Relaxed point defects in Cs2N2O5 (Ima2)

Each is one defect in a periodic cell, named by the atoms that it adds and removes. Nearby atoms may have rearranged, and its site needn't be the most stable one. Unless it was free, the lattice is the bulk crystal's, which may come from another functional.

One interstitial O atom (Cs16N16O41, charge +1, atomic moments summing to 0.8 μB), loosely relaxed in r2SCAN+rVV10:
73
Lattice="8.5644 3.2769 -2.9485 0 0 -11.7939 -8.5644 9.8307 -2.9485" pbc="T T T"
O 4.326 7.739 -15.785
N 4.268 6.736 -15.013
O 3.14 6.291 -14.656
Cs 2.021 9.733 -14.733
Cs -6.563 9.823 -14.701
Cs -2.085 9.861 -14.709
O 5.331 6.18 -14.623
O -0.042 5.562 -14.192
O -0.028 11.976 -14.115
O -0.075 7.686 -14.044
O 4.175 2.079 -12.814
O -4.362 10.981 -12.771
N -0.06 3.654 -12.136
N 4.232 3.088 -12.048
N -4.264 9.976 -12.004
O -0.17 2.312 -11.913
Cs -2.045 6.559 -11.76
Cs 1.998 6.671 -11.795
N -0.008 9.781 -11.81
O 5.358 3.529 -11.682
O 3.167 3.653 -11.676
O -3.119 9.541 -11.695
N -8.338 9.814 -11.672
O -5.303 9.408 -11.573
O -0.01 10.902 -11.23
O 0.071 4.319 -11.121
O -0.059 8.778 -11.046
O -0.106 1.874 -10.6
O -4.248 5.366 -9.856
O 4.27 7.749 -9.85
N -4.347 6.372 -9.091
N 4.211 6.728 -9.103
N 0.008 12.958 -8.964
N -0.096 6.543 -8.913
Cs -2.07 3.247 -8.765
Cs 6.488 3.204 -8.807
Cs 1.994 3.253 -8.788
O 3.086 6.268 -8.764
Cs 1.972 9.729 -8.799
Cs -2.043 9.86 -8.827
O 5.276 6.166 -8.723
O -5.491 6.775 -8.739
O -3.308 6.971 -8.706
Cs -6.542 9.819 -8.734
O -0.058 5.458 -8.264
O -0.082 7.585 -8.194
O -0.004 11.981 -8.163
O 0.01 1.004 -8.037
O 4.246 2.058 -6.882
O -4.389 10.985 -6.883
N 4.275 3.086 -6.144
N -4.242 9.972 -6.134
N -0.035 3.279 -5.955
Cs -2.037 6.537 -5.885
Cs 1.969 6.593 -5.898
N -0.011 9.897 -5.88
O 3.196 3.625 -5.776
O 5.387 3.577 -5.8
O -3.077 9.608 -5.809
O -5.249 9.327 -5.738
O -0.045 2.203 -5.292
O -0.008 4.335 -5.262
O -0.035 8.776 -5.305
O -0.015 10.901 -5.117
O -4.276 5.352 -3.973
N -4.316 6.361 -3.207
Cs -2.034 3.281 -2.988
Cs 2.011 3.327 -2.978
N -0.059 6.669 -3.001
Cs 6.468 3.149 -2.942
O -5.433 6.826 -2.846
O -3.242 6.904 -2.83
O 0.131 0.987 -2.55
